Relaxed structures: In0.25Ga0.75As0.625Sb0.375/GaSb on InAs(001)

Each layer is strained to the substrate's lattice, and an alloy is one quasirandom cell.

A superlattice of the two layers (As15Ga41In7Sb33), relaxed in r2SCAN:
96
Lattice="8.6069 0 0 0 8.6069 0 0 0 35.7283" pbc="T T T"
Ga 0.05 4.309 0.599
Ga 4.244 4.307 0.631
Ga 0.138 8.602 0.744
In 4.164 8.601 0.745
Sb 6.466 4.314 2.032
Sb 2.124 4.311 2.221
Sb 6.545 8.598 2.174
As 2.057 8.6 2.332
Ga 2.108 2.081 3.71
Ga 2.107 6.526 3.744
In 6.486 2.2 3.809
In 6.487 6.408 3.841
As 4.17 2.224 5.101
As 4.17 6.389 5.15
As 0.126 2.138 5.212
As 0.126 6.474 5.261
Ga 0.143 4.282 6.505
Ga 4.146 4.283 6.488
Ga 0.056 0.029 6.601
In 4.27 0.026 6.58
As 2.136 4.274 7.939
Sb 6.463 4.287 7.877
As 2.065 0.03 8.031
As 6.557 0.041 7.969
Ga 2.121 6.432 9.21
Ga 2.125 2.173 9.347
Ga 6.504 6.55 9.292
Ga 6.498 2.082 9.416
As 4.268 2.19 10.661
Sb 4.273 6.409 10.687
As 0.055 2.131 10.782
Sb 0.053 6.466 10.809
Ga 4.257 4.187 12.11
Ga 0.039 4.185 12.176
Ga 0.16 0.108 12.265
In 4.15 0.103 12.267
Sb 6.434 4.247 13.581
Sb 6.55 0.042 13.662
Sb 2.162 4.265 13.744
As 2.058 0.043 13.874
Ga 2.126 6.524 15.222
Ga 2.127 2.091 15.293
In 6.46 6.431 15.283
In 6.459 2.166 15.391
As 4.171 2.131 16.726
As 0.108 6.446 16.696
As 4.179 6.473 16.664
As 0.116 2.157 16.757
Ga 0.067 4.314 18.048
Ga 4.226 4.315 18.001
Ga 0.046 8.593 18.035
Ga 4.248 8.594 18.034
Sb 6.441 4.311 19.475
Sb 6.45 8.597 19.502
Sb 2.159 4.313 19.623
Sb 2.147 8.594 19.611
Ga 6.448 2.158 21.023
Ga 6.447 6.447 21.04
Ga 2.151 2.147 21.11
Ga 2.151 6.458 21.133
Sb 4.321 2.151 22.599
Sb 8.583 2.153 22.595
Sb 4.322 6.454 22.614
Sb 8.581 6.451 22.609
Ga 4.314 0.003 24.131
Ga 8.594 0.002 24.13
Ga 4.312 4.299 24.133
Ga 8.596 4.299 24.133
Sb 2.153 0.001 25.651
Sb 6.452 0.001 25.665
Sb 2.151 4.3 25.653
Sb 6.454 4.299 25.667
Ga 6.452 2.149 27.19
Ga 2.155 2.151 27.19
Ga 2.156 6.453 27.185
Ga 6.451 6.456 27.184
Sb 8.602 2.145 28.709
Sb 4.31 2.155 28.725
Sb 4.31 6.45 28.721
Sb 8.602 6.46 28.705
Ga 8.59 4.303 30.219
Ga 4.31 8.605 30.246
Ga 8.601 8.605 30.244
Ga 4.323 4.303 30.267
Sb 2.129 4.302 31.73
Sb 2.153 0 31.754
Sb 6.456 -0.001 31.79
Sb 6.483 4.303 31.81
Ga 6.479 2.137 33.345
Ga 2.137 2.163 33.259
Ga 2.136 6.442 33.255
Ga 6.48 6.469 33.344
Sb 4.266 2.207 34.791
Sb 4.266 6.397 34.782
Sb 0.051 2.119 34.865
Sb 0.052 6.489 34.858
